Relaxed point defects in SrTa4O11 (P6322)

Each is one defect in a periodic cell, named by the atoms that it adds and removes. Nearby atoms may have rearranged, and its site needn't be the most stable one. Unless it was free, the lattice is the bulk crystal's, which may come from another functional.

Sr in place of one Ta atom (O66Sr7Ta23, charge -2, atomic moments summing to 0.9 μB), loosely relaxed in r2SCAN:
96
Lattice="9.3949 5.4242 0 0 10.8483 0 0 0 12.356" pbc="T T T"
Ta 4.364 3.465 0.004
O 2.543 4.382 0.005
O 4.896 5.431 0
Ta 7.09 5.425 0.001
O 8.542 6.808 0.047
Sr 3.948 10.869 0.006
O 7.751 10.851 0.002
Ta 7.384 12.846 0.007
O 5.513 9.202 0.061
O 0.107 3.623 0.408
O 2.98 8.767 0.506
O 6.316 3.679 0.58
O 1.576 1.944 1.885
O 4.062 3.103 1.908
O 0.626 5.764 1.91
O 4.724 7.352 1.936
O 0.859 8.544 1.925
O 7.293 8.493 1.926
O 7.781 12.799 1.927
O 6.977 5.773 1.95
O 3.98 11.144 2.328
Sr 0.047 3.604 3.098
Sr 6.247 3.612 3.105
Ta 6.306 7.224 3.077
Sr 3.124 9.004 3.092
Ta 3.174 12.595 3.086
Ta 9.373 12.65 3.089
O 2.142 3.09 4.313
O 5.674 5.753 4.27
O 1.558 7.42 4.25
O 7.878 7.44 4.279
O 5.31 8.493 4.256
O 2.36 11.214 4.294
O 8.766 11.158 4.265
O 4.686 12.936 4.329
O 8.387 13.903 4.257
O 3.112 9.044 5.725
O 9.388 9.041 5.784
O 6.252 14.456 5.764
O 3.904 6.745 6.128
Ta 5.128 8.917 6.148
O 0.724 9.503 6.111
O 0.707 1.309 6.242
Ta 2.031 3.508 6.173
O 3.913 4.093 6.227
O 1.597 5.426 6.176
Ta 5.395 5.427 6.178
O 7.804 5.421 6.172
Ta 2.023 7.359 6.179
Ta 8.259 7.374 6.185
O 7.026 9.507 6.173
Ta 2.17 10.85 6.177
O 4.717 10.848 6.175
Ta 8.486 10.845 6.18
O 7.018 12.175 6.177
Ta 5.124 12.786 6.203
Ta 8.262 14.324 6.166
O 3.11 1.801 6.625
O 6.254 7.236 6.589
O 9.384 12.642 6.573
O 2.14 7.759 8.038
O 4.694 8.764 8.026
O 1.563 3.425 8.101
O 5.679 5.097 8.083
O 8.385 7.787 8.094
O 2.366 10.477 8.057
O 8.763 10.523 8.088
O 5.31 13.203 8.098
O 7.879 14.258 8.071
Sr 0.042 7.229 9.25
Sr 3.125 1.841 9.26
Sr 6.253 7.232 9.258
Ta 9.378 9.029 9.267
Ta 3.178 9.096 9.265
Ta 6.305 14.469 9.273
O 3.955 10.55 10.045
O 0.849 2.264 10.414
O 4.717 3.507 10.414
O 0.633 5.065 10.44
O 6.974 5.072 10.414
O 4.076 7.74 10.438
O 7.788 8.889 10.432
O 7.289 13.205 10.416
O 1.585 8.861 10.463
O 6.319 7.182 11.8
O 2.952 2.129 11.868
O 0.079 7.213 11.922
O 2.503 6.545 12.344
Ta 4.358 7.403 12.344
Ta 7.374 8.888 12.348
O 1.375 10.83 12.336
O 5.521 12.52 12.265
O 8.542 14.852 12.316
Ta 1.047 1.869 12.35
Ta 0.883 5.424 12.353
Ta 1.07 8.932 12.351

Ta in place of one O atom (O65Sr6Ta25, charge +1), loosely relaxed in r2SCAN:
96
Lattice="9.3949 5.4242 0 0 10.8483 0 0 0 12.356" pbc="T T T"
O 2.309 4.01 0.005
O 4.565 5.394 0.025
Ta 7.278 5.429 0.022
Ta 4.285 7.36 0.029
O 8.8 15.165 0.041
O 8.595 6.938 0.079
Ta 1.149 8.824 0.082
Ta 3.946 10.793 0.057
Ta 1.121 2.206 0.179
O 6.306 3.642 0.399
O 9.291 9.221 0.432
O 3.089 8.991 0.553
O 4.056 3.062 1.889
O 0.643 5.806 1.888
O 6.909 5.762 1.919
O 4.662 7.373 1.933
O 7.173 8.52 1.916
O 7.78 12.828 1.879
O 1.488 1.909 1.987
O 0.905 8.593 2.016
O 3.748 11.183 1.95
Sr 6.261 3.631 3.069
Ta 6.272 7.207 3.084
Sr 3.121 9.033 3.131
Sr 9.356 9.079 3.111
Ta 3.18 12.647 3.144
Ta 9.355 12.68 3.075
O 2.174 3.083 4.252
O 5.64 5.757 4.277
O 1.577 7.412 4.27
O 7.845 7.423 4.259
O 5.305 8.516 4.255
O 2.558 11.183 4.316
O 8.785 11.195 4.267
O 4.753 12.862 4.264
O 8.413 13.926 4.272
O 0.007 3.589 5.731
O 6.274 3.634 5.757
O 3.165 9.039 5.797
Ta 2.007 7.365 6.14
Ta 5.223 8.952 6.123
O 0.811 1.352 6.187
Ta 2.008 3.458 6.17
O 3.885 4.084 6.194
O 1.518 5.407 6.171
Ta 5.326 5.423 6.179
O 7.926 5.419 6.173
O 3.85 6.699 6.17
Ta 8.279 7.342 6.166
O 0.804 9.483 6.166
O 7.086 9.514 6.154
Ta 2.241 10.844 6.212
Ta 8.586 10.845 6.184
O 4.792 10.858 6.187
O 7.094 12.2 6.177
Ta 5.216 12.785 6.185
Ta 8.288 14.335 6.18
O 0.021 7.235 6.636
O 6.258 7.224 6.575
O 3.181 12.648 6.603
O 1.587 3.42 8.083
O 5.669 5.094 8.084
O 2.182 7.731 8.1
O 8.422 7.748 8.072
O 4.78 8.845 8.066
O 2.473 10.546 8.15
O 8.787 10.458 8.099
O 5.4 13.215 8.068
O 7.907 14.29 8.108
Sr 3.285 2.002 9.125
Ta 3.222 8.947 9.154
Sr 6.28 7.211 9.263
Ta 9.389 8.979 9.274
Sr 9.388 12.607 9.275
Ta 6.342 14.508 9.281
O 0.897 2.094 10.36
O 4.715 3.489 10.422
O 6.999 5.094 10.445
O 4.049 7.762 10.429
O 7.81 8.817 10.441
O 1.511 8.955 10.402
O 3.707 10.53 10.385
O 0.631 5.019 10.461
O 7.216 13.174 10.451
Ta 1.698 10.973 10.829
O 2.979 1.742 11.812
O 6.247 7.153 11.889
O 9.318 12.638 11.924
Ta 4.281 3.466 12.336
Ta 0.941 5.49 12.343
O 2.356 6.79 12.278
Ta 7.314 8.837 12.343
O 5.366 9.314 12.294
O 7.464 10.812 12.309
O 5.309 12.331 12.314
Ta 7.248 12.677 12.344

Ta in place of one O atom (O65Sr6Ta25, charge +3), loosely relaxed in r2SCAN:
96
Lattice="9.3949 5.4242 0 0 10.8483 0 0 0 12.356" pbc="T T T"
Ta 4.34 3.523 0.011
O 2.357 4.061 0.005
Ta 0.885 5.384 -0.001
O 4.632 5.448 0.001
Ta 7.242 5.448 0.003
Ta 4.286 7.371 0.012
Ta 3.955 10.879 0.038
Ta 1.288 2.169 0.135
Ta 1.199 8.61 0.165
O 9.34 9.043 0.407
O 6.373 14.521 0.388
O 3.113 9.052 0.467
O 4.147 3.082 1.9
O 0.605 5.77 1.884
O 6.97 5.804 1.872
O 4.699 7.467 1.889
O 7.217 8.524 1.855
O 3.751 11.196 1.887
O 7.84 12.891 1.855
O 1.556 1.91 1.968
O 0.906 8.607 2.02
Sr -0.001 3.609 3.11
Sr 6.31 3.657 3.103
Ta 6.276 7.257 3.112
Sr 3.135 9.047 3.139
Ta 9.334 12.622 3.131
Ta 3.209 12.688 3.166
O 2.211 3.098 4.25
O 5.646 5.784 4.25
O 7.846 7.446 4.248
O 1.574 7.388 4.262
O 5.316 8.522 4.266
O 2.586 11.201 4.277
O 8.748 11.165 4.266
O 4.787 12.858 4.268
O 8.417 13.894 4.291
O 0.013 3.596 5.734
O 6.281 3.636 5.772
O 3.138 9.038 5.759
O 7.922 5.442 6.148
Ta 1.987 7.37 6.145
O 0.817 1.361 6.165
Ta 2.016 3.476 6.187
O 3.884 4.112 6.176
O 1.533 5.417 6.194
Ta 5.327 5.432 6.17
O 3.868 6.755 6.188
Ta 8.277 7.363 6.171
Ta 5.162 8.926 6.178
O 0.811 9.491 6.167
O 7.061 9.484 6.19
O 4.731 10.845 6.189
Ta 8.54 10.825 6.203
Ta 2.268 10.87 6.176
O 7.051 12.144 6.21
Ta 5.212 12.778 6.196
Ta 8.306 14.371 6.192
O 6.253 7.228 6.601
O 9.391 12.649 6.633
O 3.182 12.666 6.609
O 1.614 3.413 8.106
O 5.65 5.106 8.08
O 8.432 7.706 8.09
O 2.147 7.751 8.127
O 4.677 8.893 8.111
O 8.774 10.409 8.103
O 2.496 10.548 8.108
O 5.375 13.221 8.089
O 7.905 14.315 8.108
Sr 3.248 1.907 9.203
Ta 6.315 3.67 9.246
Sr 6.228 7.26 9.244
Ta 3.064 9.013 9.2
Sr 9.349 12.556 9.25
Ta 0.014 3.527 9.253
O 0.972 2.007 10.315
O 6.972 5.139 10.431
O 1.324 8.924 10.369
O 7.239 13.201 10.435
O 4.745 3.459 10.465
O 0.641 4.965 10.465
O 4.052 7.895 10.483
O 7.86 8.762 10.486
O 3.053 10.633 10.596
Ta 0.798 10.833 10.969
O 9.377 12.568 11.899
O 3.184 1.869 11.989
O 6.324 7.209 11.958
O 8.847 15.015 12.092
O 8.917 6.539 12.19
O 5.41 9.526 12.208
O 2.35 6.787 12.343
Ta 7.289 8.999 12.337
O 7.727 10.856 12.332
O 5.473 12.206 12.316
Ta 7.339 12.753 12.311

Ta in place of one O atom (O65Sr6Ta25, charge +5), loosely relaxed in r2SCAN:
96
Lattice="9.3949 5.4242 0 0 10.8483 0 0 0 12.356" pbc="T T T"
Ta 4.248 3.423 0.002
O 2.234 3.919 0.048
Ta 0.765 5.374 0.011
Ta 7.325 5.462 0.025
Ta 4.168 7.212 0.025
Ta 1.183 8.846 0
O 8.642 14.84 0.035
O 1.666 10.829 0.078
Ta 1.203 1.952 0.252
O 6.26 3.695 0.404
O 3.195 9.007 0.419
O 9.324 8.977 0.435
O 4.056 3.118 1.926
O 0.62 5.732 1.92
O 6.896 5.78 1.893
O 4.619 7.352 1.925
O 0.996 8.458 1.916
O 7.16 8.529 1.901
O 3.761 11.265 1.913
O 7.824 12.861 1.906
O 1.492 1.938 2.045
Ta 0.03 7.212 3.038
Ta 6.21 7.223 3.039
Sr 6.281 3.658 3.054
Sr 3.128 9.059 3.071
Sr 9.367 9.057 3.101
Ta 3.242 12.713 3.164
O 7.906 7.311 4.194
O 2.193 3.069 4.341
O 5.698 5.773 4.328
O 1.52 7.479 4.331
O 5.311 8.492 4.282
O 2.482 11.22 4.275
O 8.79 11.2 4.292
O 4.774 12.888 4.316
O 8.467 14.014 4.256
O 3.116 9.056 5.75
O 0.038 3.612 5.763
O 6.342 14.498 5.853
Ta 8.176 7.536 6.037
O 7.096 9.393 6.144
Ta 2.446 10.891 6.124
Ta 8.342 14.401 6.063
Ta 2.049 3.534 6.239
O 3.867 4.204 6.219
Ta 5.323 5.458 6.208
O 3.917 6.858 6.214
Ta 1.982 7.389 6.217
Ta 5.108 8.857 6.182
O 4.626 10.835 6.215
Ta 8.539 10.854 6.159
O 6.979 12.017 6.152
Ta 5.249 12.773 6.233
O 1.513 5.473 6.258
O 8.029 5.513 6.298
O 0.799 9.61 6.257
O 0.789 1.332 6.394
O 3.216 12.695 6.643
O 6.281 7.254 6.669
O 9.279 12.717 6.675
Ta 0.049 0.276 8.031
O 1.622 3.426 8.146
O 5.703 5.124 8.088
O 2.113 7.84 8.086
O 4.619 8.916 8.088
O 8.701 10.335 8.079
O 5.495 13.25 8.09
O 2.101 10.661 8.173
O 8.314 14.908 8.324
Ta 9.366 8.964 9.244
Sr 3.275 12.679 9.235
Sr 0.011 7.152 9.296
Sr 6.133 7.279 9.321
Ta 3.102 9.028 9.345
Ta 6.288 3.735 9.363
O 0.336 1.532 9.486
O 4.718 3.514 10.41
O 0.659 4.871 10.425
O 7.835 8.737 10.431
O 1.482 8.877 10.438
O 3.735 10.525 10.405
O 7.262 13.25 10.399
O 6.903 5.196 10.496
O 4 7.751 10.461
O 3.059 1.825 11.79
O 9.385 12.629 11.877
O 6.211 7.24 11.997
O 4.438 5.352 12.345
O 8.787 6.668 12.318
O 2.239 6.777 12.348
O 5.55 9.731 12.305
O 7.899 10.881 12.322
O 5.411 12.34 12.317
Ta 7.389 12.877 12.346
Ta 7.281 8.971 12.354
Ta 3.966 10.871 12.353

Ta in place of one O atom (O65Sr6Ta25, charge +7), loosely relaxed in r2SCAN:
96
Lattice="9.3949 5.4242 0 0 10.8483 0 0 0 12.356" pbc="T T T"
Ta 4.266 3.424 0.017
O 4.446 5.347 0.005
Ta 0.778 5.386 0.044
Ta 7.383 5.474 0.028
O 2.257 6.787 0.011
Ta 4.188 7.195 0.039
Ta 1.218 8.853 0.01
Ta 7.292 8.989 0.033
Ta 7.409 12.886 0.016
O 2.241 3.918 0.064
O 1.709 10.835 0.095
O 8.678 14.848 0.066
Ta 1.235 1.974 0.299
O 6.278 3.714 0.417
O 3.232 9.006 0.43
O 9.342 8.984 0.478
O 4.045 3.144 1.947
O 0.67 5.737 1.947
O 6.964 5.814 1.902
O 4.619 7.328 1.946
O 1.036 8.475 1.941
O 7.162 8.549 1.925
O 3.777 11.278 1.93
O 7.86 12.868 1.926
O 1.483 1.93 2.098
Sr 6.297 3.675 3.045
Ta 0.086 7.233 3.024
Ta 6.193 7.224 3.031
Sr 3.159 9.052 3.079
Sr 9.388 9.074 3.114
Ta 3.26 12.716 3.143
O 7.909 7.398 4.227
O 8.504 14.016 4.244
O 5.745 5.795 4.343
O 5.303 8.486 4.306
O 2.473 11.196 4.277
O 8.797 11.194 4.297
O 4.76 12.882 4.315
O 2.184 3.037 4.415
O 1.551 7.448 4.366
O 6.316 3.663 5.782
O 3.112 9.041 5.803
O 0.006 3.612 5.886
Ta 8.171 7.492 6.016
Ta 8.254 14.21 6.04
O 7.058 9.5 6.141
Ta 2.427 10.865 6.074
Ta 8.491 10.887 6.112
O 7.069 12.266 6.141
Ta 5.366 5.444 6.227
O 3.929 6.753 6.222
Ta 2.049 7.286 6.233
Ta 5.13 8.926 6.185
O 4.654 10.882 6.194
Ta 5.159 12.876 6.246
O 0.761 1.305 6.311
Ta 2.031 3.454 6.278
O 3.961 4.015 6.289
O 1.614 5.382 6.33
O 7.97 5.472 6.302
O 0.722 9.645 6.303
O 9.368 12.659 6.649
O 6.3 7.291 6.662
O 3.172 12.626 6.717
Ta 0.025 0.029 7.866
O 5.776 5.12 8.091
O 2.134 7.856 8.08
O 4.63 8.927 8.09
O 8.606 10.484 8.129
O 5.512 13.252 8.106
O 1.525 3.256 8.253
O 8.653 7.189 8.341
O 1.902 10.698 8.288
O 8.324 14.756 8.273
Ta 9.296 9.172 9.201
Sr 0.03 7.208 9.327
Sr 6.207 7.275 9.339
Sr 3.362 12.651 9.259
Ta 6.278 3.725 9.402
Ta 3.147 8.966 9.381
O 4.707 3.533 10.42
O 0.688 4.925 10.423
O 3.746 10.502 10.405
O 7.271 13.258 10.426
O 6.958 5.183 10.501
O 4.029 7.703 10.463
O 7.917 8.727 10.476
O 1.507 8.873 10.457
O 3.065 1.832 11.787
O 0.01 7.215 11.904
O 6.242 7.245 12.015
O 8.859 6.672 12.208
O 5.574 9.754 12.298
O 5.413 12.361 12.339
Ta 3.976 10.873 12.353
O 7.93 10.892 12.351

Ta in place of one O atom (O65Sr6Ta25, charge -1), loosely relaxed in r2SCAN:
96
Lattice="9.3949 5.4242 0 0 10.8483 0 0 0 12.356" pbc="T T T"
Ta 4.276 3.457 0.01
O 4.722 5.403 0.024
Ta 7.124 5.42 0.03
O 2.382 6.728 0.026
O 8.596 6.755 0.017
Ta 1.089 8.897 0.023
Ta 7.361 8.896 0.009
O 5.469 9.514 0.014
O 1.538 10.84 0.017
Ta 4.008 10.833 0.014
Ta 7.384 12.753 0.006
O 8.628 14.947 0.037
Ta 4.242 7.35 0.058
O 3.104 9.038 0.435
O 9.393 9.026 0.355
O 6.286 14.446 0.445
O 1.554 2.017 1.869
O 4.109 3.07 1.911
O 0.604 5.727 1.898
O 6.888 5.761 1.928
O 4.676 7.45 1.919
O 0.972 8.48 1.928
O 7.225 8.511 1.899
O 3.747 11.175 1.916
O 7.808 12.833 1.917
Ta 3.104 1.803 3.073
Ta 0.01 7.175 3.069
Sr 3.12 9.028 3.102
Sr 9.383 9.006 3.105
Sr 6.271 14.459 3.092
Ta 6.324 7.23 3.162
O 2.474 11.206 4.248
O 8.745 11.164 4.247
O 4.705 12.828 4.248
O 8.465 13.934 4.243
O 2.187 3.107 4.255
O 5.587 5.76 4.252
O 1.594 7.366 4.281
O 7.835 7.429 4.253
O 5.276 8.515 4.29
O 6.293 14.43 5.719
O 0.009 3.709 5.787
O 3.057 9.026 5.763
O 0.789 1.426 6.132
O 7.681 5.446 6.107
O 6.91 12.103 6.126
Ta 8.32 14.432 6.122
Ta 2.005 3.476 6.167
O 3.993 4.011 6.167
Ta 5.469 5.414 6.179
O 3.974 6.818 6.179
Ta 2.044 7.283 6.182
Ta 5.072 8.873 6.19
O 6.98 9.476 6.227
O 0.702 9.699 6.205
O 4.593 10.838 6.202
Ta 2.294 10.881 6.182
Ta 8.369 10.884 6.152
Ta 5.094 12.846 6.156
O 1.787 5.396 6.299
Ta 8.208 7.499 6.381
O 9.39 12.656 6.53
O 3.138 1.818 6.633
O 6.22 7.252 6.733
O 8.723 10.537 8.027
O 1.581 3.204 8.101
O 5.627 5.063 8.109
O 2.128 7.806 8.072
O 4.632 8.894 8.116
O 5.383 13.192 8.087
O 7.916 14.316 8.073
Ta 0.498 1.317 8.243
O 2.331 10.609 8.231
Ta 9.204 9.019 9.182
Sr 0.004 7.183 9.254
Sr 6.174 7.214 9.3
Ta 3.084 9.042 9.304
Ta 6.345 14.482 9.256
Sr 3.357 12.686 9.352
O 0.899 2.117 10.34
O 0.674 5.081 10.446
O 6.941 5.094 10.449
O 7.721 8.837 10.432
O 7.263 13.182 10.449
O 4.765 3.444 10.464
O 4.035 7.788 10.476
O 1.489 8.837 10.46
O 3.75 10.503 10.46
O 6.24 7.227 11.936
O 3.13 12.649 11.904
O 0.001 7.212 11.953
Ta 1.092 1.905 12.301
O 2.4 4.065 12.323
Ta 0.93 5.385 12.292
O 5.463 12.205 12.348
O 7.745 10.836 12.353

Ta in place of one O atom (O65Sr6Ta25, charge -3), loosely relaxed in r2SCAN:
96
Lattice="9.3949 5.4242 0 0 10.8483 0 0 0 12.356" pbc="T T T"
Ta 4.28 3.386 0.012
O 4.65 5.344 0.033
Ta 7.143 5.467 0.041
O 2.357 6.629 0.027
O 8.584 6.762 -0.001
Ta 1.107 8.972 0.021
Ta 4.074 10.83 0.024
O 1.493 10.853 0.045
O 5.488 12.269 0.009
Ta 7.435 12.833 0.001
O 8.587 14.909 0.016
Ta 4.176 7.236 0.072
O 3.141 9.023 0.404
O 9.381 9.012 0.387
O 6.277 14.468 0.452
O 1.534 1.971 1.876
O 4.065 3.082 1.919
O 0.612 5.731 1.917
O 6.878 5.761 1.946
O 4.651 7.439 1.905
O 0.973 8.496 1.897
O 7.227 8.513 1.875
O 3.76 11.177 1.917
O 7.813 12.849 1.92
Ta 3.029 1.812 3.099
Sr 6.237 3.617 3.092
Ta 0.018 7.166 3.068
Sr 9.388 9.01 3.115
Sr 3.134 9.052 3.08
Ta 6.365 7.28 3.159
O 1.585 7.478 4.24
O 8.428 13.927 4.24
O 2.169 3.103 4.286
O 5.601 5.79 4.258
O 7.84 7.448 4.275
O 5.297 8.555 4.27
O 2.419 11.207 4.269
O 8.766 11.169 4.255
O 4.685 12.826 4.256
O 3.114 9.094 5.735
O 6.257 14.454 5.708
O 0.062 3.685 5.798
O 4.003 4.102 6.145
O 1.792 5.56 6.091
O 6.955 12.185 6.132
Ta 8.264 14.359 6.127
Ta 2.081 3.698 6.233
O 7.707 5.396 6.186
Ta 5.497 5.474 6.175
O 3.993 6.919 6.183
Ta 1.995 7.471 6.169
Ta 5.092 8.873 6.194
O 0.788 9.465 6.199
O 6.966 9.528 6.203
Ta 2.261 10.903 6.231
O 4.613 10.877 6.246
Ta 8.382 10.864 6.185
Ta 5.078 12.838 6.154
O 0.654 1.164 6.341
Ta 8.292 7.516 6.526
O 3.069 1.874 6.614
O 9.384 12.629 6.559
O 6.267 7.278 6.72
O 8.688 10.519 8.029
O 1.776 3.699 8.108
O 5.618 5.085 8.11
O 2.159 7.771 8.103
O 4.663 8.907 8.13
O 5.316 13.222 8.077
O 7.86 14.219 8.064
O 2.335 10.539 8.238
Ta 0.322 0.905 8.435
Ta 9.328 8.808 9.01
Sr 0.001 7.133 9.242
Ta 6.312 3.643 9.254
Sr 6.209 7.221 9.305
Ta 3.115 9.023 9.328
Sr 3.245 12.709 9.284
O 0.872 1.797 10.272
O 4.734 3.424 10.45
O 0.633 5.041 10.434
O 7.836 8.788 10.418
O 7.253 13.193 10.436
O 6.903 5.092 10.468
O 4.036 7.747 10.494
O 1.49 8.844 10.457
O 3.754 10.498 10.467
O 0.028 7.25 11.929
O 6.197 7.239 11.949
O 3.16 12.596 11.894
Ta 1.134 1.982 12.239
Ta 0.824 5.375 12.244
O 2.307 3.914 12.254
Ta 7.389 8.899 12.287
O 5.585 9.652 12.322
O 7.881 10.873 12.325

Ta in place of one O atom (O65Sr6Ta25, charge +2, atomic moments summing to 0.8 μB), loosely relaxed in r2SCAN:
96
Lattice="9.3949 5.4242 0 0 10.8483 0 0 0 12.356" pbc="T T T"
Ta 4.347 3.519 0.012
Ta 0.904 5.398 0.004
O 4.614 5.444 0.002
Ta 7.266 5.457 0.002
Ta 4.293 7.372 0.009
Ta 3.951 10.87 0.038
Ta 1.285 2.165 0.127
Ta 1.217 8.634 0.145
O 9.342 9.059 0.412
O 6.374 14.519 0.39
O 3.124 9.044 0.487
O 4.143 3.092 1.903
O 0.607 5.767 1.891
O 6.968 5.799 1.879
O 4.694 7.45 1.898
O 7.211 8.521 1.863
O 3.757 11.197 1.9
O 7.824 12.879 1.863
O 1.557 1.934 1.975
O 0.906 8.586 2.022
Sr 6.305 3.655 3.098
Ta 6.278 7.253 3.105
Sr 3.135 9.043 3.136
Sr 9.392 9.034 3.108
Ta 9.339 12.631 3.122
Ta 3.199 12.684 3.154
O 2.207 3.099 4.258
O 5.645 5.777 4.254
O 1.571 7.391 4.262
O 7.848 7.441 4.253
O 5.315 8.513 4.27
O 2.576 11.202 4.269
O 8.755 11.163 4.268
O 4.781 12.866 4.269
O 8.412 13.896 4.291
O 0.014 3.596 5.734
O 6.279 3.633 5.775
O 3.135 9.038 5.751
O 0.811 1.357 6.167
Ta 2.02 3.484 6.186
O 3.879 4.129 6.179
O 1.535 5.422 6.19
Ta 5.331 5.433 6.169
O 7.919 5.44 6.153
O 3.876 6.766 6.185
Ta 1.984 7.375 6.15
Ta 8.282 7.367 6.176
Ta 5.154 8.912 6.188
O 0.81 9.486 6.157
O 7.061 9.475 6.195
O 4.729 10.839 6.18
Ta 8.538 10.822 6.199
Ta 2.271 10.869 6.174
O 7.043 12.131 6.203
Ta 5.213 12.766 6.192
Ta 8.306 14.374 6.191
O 6.256 7.222 6.605
O 9.383 12.648 6.626
O 3.183 12.669 6.601
O 1.619 3.421 8.101
O 5.648 5.103 8.084
O 8.433 7.712 8.093
O 2.139 7.763 8.106
O 4.67 8.88 8.104
O 8.787 10.416 8.099
O 2.504 10.545 8.084
O 5.372 13.218 8.084
O 7.902 14.307 8.107
Sr 3.239 1.892 9.199
Sr 6.225 7.261 9.245
Ta 3.045 9.027 9.222
Ta 0.022 3.53 9.263
Ta 6.313 3.67 9.252
Sr 9.352 12.561 9.252
O 0.973 2.033 10.305
O 6.984 5.133 10.423
O 1.367 8.871 10.395
O 7.235 13.196 10.44
O 4.741 3.457 10.458
O 0.634 4.978 10.469
O 4.048 7.881 10.476
O 7.845 8.776 10.47
O 3.148 10.623 10.573
Ta 0.806 10.846 10.995
O 6.307 7.205 11.943
O 9.364 12.574 11.922
O 3.184 1.869 11.992
O 8.863 15.049 12.093
O 8.875 6.606 12.187
O 5.406 9.505 12.223
O 2.355 6.785 12.338
Ta 7.304 8.975 12.33
O 7.692 10.845 12.328
O 5.462 12.21 12.324
Ta 7.331 12.739 12.319
O 2.359 4.063 12.351

Ta in place of one O atom (O65Sr6Ta25, charge +4, atomic moments summing to 0.8 μB), loosely relaxed in r2SCAN:
96
Lattice="9.3949 5.4242 0 0 10.8483 0 0 0 12.356" pbc="T T T"
Ta 4.345 3.522 0.012
O 2.344 4.05 0.031
Ta 0.871 5.383 0.012
O 4.614 5.445 -0.001
Ta 7.26 5.457 0.005
O 2.335 6.788 0.008
Ta 4.287 7.364 0.013
Ta 3.961 10.878 0.03
Ta 1.281 2.198 0.166
Ta 1.202 8.579 0.168
O 9.34 9.046 0.434
O 3.097 9.057 0.445
O 6.391 14.529 0.375
O 7.843 12.895 1.848
O 4.154 3.07 1.896
O 0.595 5.767 1.89
O 6.974 5.808 1.865
O 4.695 7.478 1.882
O 7.218 8.516 1.85
O 3.729 11.194 1.872
O 1.539 1.888 1.96
O 0.905 8.591 2
Sr 6.311 3.663 3.105
Ta 6.272 7.256 3.115
Sr 3.131 9.045 3.143
Sr 9.387 9.031 3.123
Ta 9.32 12.614 3.145
Ta 3.229 12.684 3.18
O 2.214 3.092 4.241
O 7.84 7.444 4.247
O 5.641 5.787 4.251
O 1.564 7.389 4.259
O 5.315 8.528 4.261
O 2.59 11.2 4.277
O 8.731 11.16 4.263
O 4.797 12.848 4.267
O 8.414 13.894 4.292
O 0.012 3.595 5.732
O 6.28 3.635 5.775
O 3.136 9.039 5.762
O 7.923 5.442 6.15
Ta 1.984 7.371 6.143
O 0.818 1.362 6.162
Ta 2.016 3.473 6.184
O 3.878 4.118 6.177
O 1.526 5.416 6.193
Ta 5.322 5.431 6.173
O 3.866 6.762 6.194
Ta 8.275 7.361 6.168
Ta 5.164 8.923 6.167
O 0.812 9.489 6.166
O 7.064 9.48 6.191
O 4.731 10.842 6.194
Ta 8.54 10.824 6.196
Ta 2.267 10.871 6.176
O 7.053 12.138 6.21
Ta 5.22 12.772 6.204
Ta 8.307 14.375 6.196
O 6.25 7.228 6.603
O 9.39 12.646 6.636
O 3.186 12.668 6.609
O 1.607 3.41 8.107
O 5.652 5.102 8.086
O 8.429 7.702 8.092
O 2.146 7.763 8.135
O 4.685 8.903 8.115
O 8.761 10.412 8.113
O 2.482 10.556 8.116
O 5.393 13.218 8.093
O 7.914 14.315 8.113
Sr 3.263 1.917 9.192
Ta 6.326 3.674 9.246
Sr 6.225 7.257 9.244
Ta 3.087 9.02 9.178
Ta 9.393 8.967 9.227
Sr 9.353 12.552 9.247
O 0.985 1.948 10.302
O 7.01 5.142 10.431
O 1.307 8.96 10.38
O 4.758 3.456 10.472
O 0.641 4.946 10.477
O 4.036 7.902 10.491
O 7.879 8.742 10.497
O 7.261 13.215 10.454
O 3.042 10.646 10.598
Ta 0.78 10.851 10.88
O 9.375 12.57 11.909
O 3.164 1.87 11.993
O 6.319 7.2 11.956
O 8.923 15.071 12.092
O 8.936 6.57 12.172
O 5.412 9.528 12.207
Ta 7.284 8.989 12.338
O 7.731 10.847 12.327
O 5.463 12.204 12.312
Ta 7.321 12.733 12.316
